ZnLuAlTe4 (I-4)

ZnLuAlTe4 was modelled from ZnInAlTe4 (I-4; itself a constructed crystal) by replacing In by Lu.

Structure relaxed by r2SCAN in the program VASP. Also run on that structure: the hybrid HSE06 (VASP) and the hybrid revPBE0 (VASP). Relaxed separately: PBEsol (GPAW).

Computing times, on virtual CPUs of a shared AMD EPYC server
Method | k-points | One run
r2SCAN (VASP) | 8×8×8 | not given
r2SCAN (GPAW) | 8×8×8 | 22 min on 8 CPUs
PBEsol (GPAW) | 8×8×8 | 3.1 min on 8 CPUs
revPBE0 (VASP) | 3×3×3 | not given
HSE06 (VASP) | 4×4×4 | not given
One run is the wall time to compute the 7-atom cell from scratch, at fixed geometry with those k-points, plus any analysis of its bands, orbitals and charges, which differs between methods. Semilocal runs correct the energies, forces and stresses of revPBE0 (VASP) for a coarse k-mesh, and a single run's time leaves them out.

The revPBE0 k-mesh misses a band edge, which was reached by a step of 0.24 eV along the r2SCAN bands. Spin-orbit coupling is left out of the properties listed below, though the crystal holds Te. revPBE0 is a global hybrid on revPBE. revPBE0 typically makes a semiconductor's gap 0.6 eV too wide.

Tetragonal, I-4 (No. 82), with a = 6.468 Å, c = 11.680 Å
Al 2d (1/2, 0, 1/4)
Zn 2a (0, 0, 0)
Lu 2b (0, 0, 1/2)
Te 8g (0.236, 0.231, 0.1361)

Lu has 4 Te at 2.91 Å; Al has 4 Te at 2.63 Å; Zn has 4 Te at 2.66 Å.

Property | Method and value
Band gap (eV) | r2SCAN gives 2.05, HSE06 gives 2.57, PBEsol gives 1.63, revPBE0 gives 3.29
Formation energy (eV/atom) | r2SCAN gives −0.780, PBEsol gives −0.551
Volume per atom (Å³) | r2SCAN gives 34.91, PBEsol gives 33.27

In r2SCAN the gap is indirect; the valence edge is mainly Te p; the conduction edge is mainly Lu d and Zn s. The machine-learned potential PET-OMAD-S has no result, as it relaxes the crystal to another structure.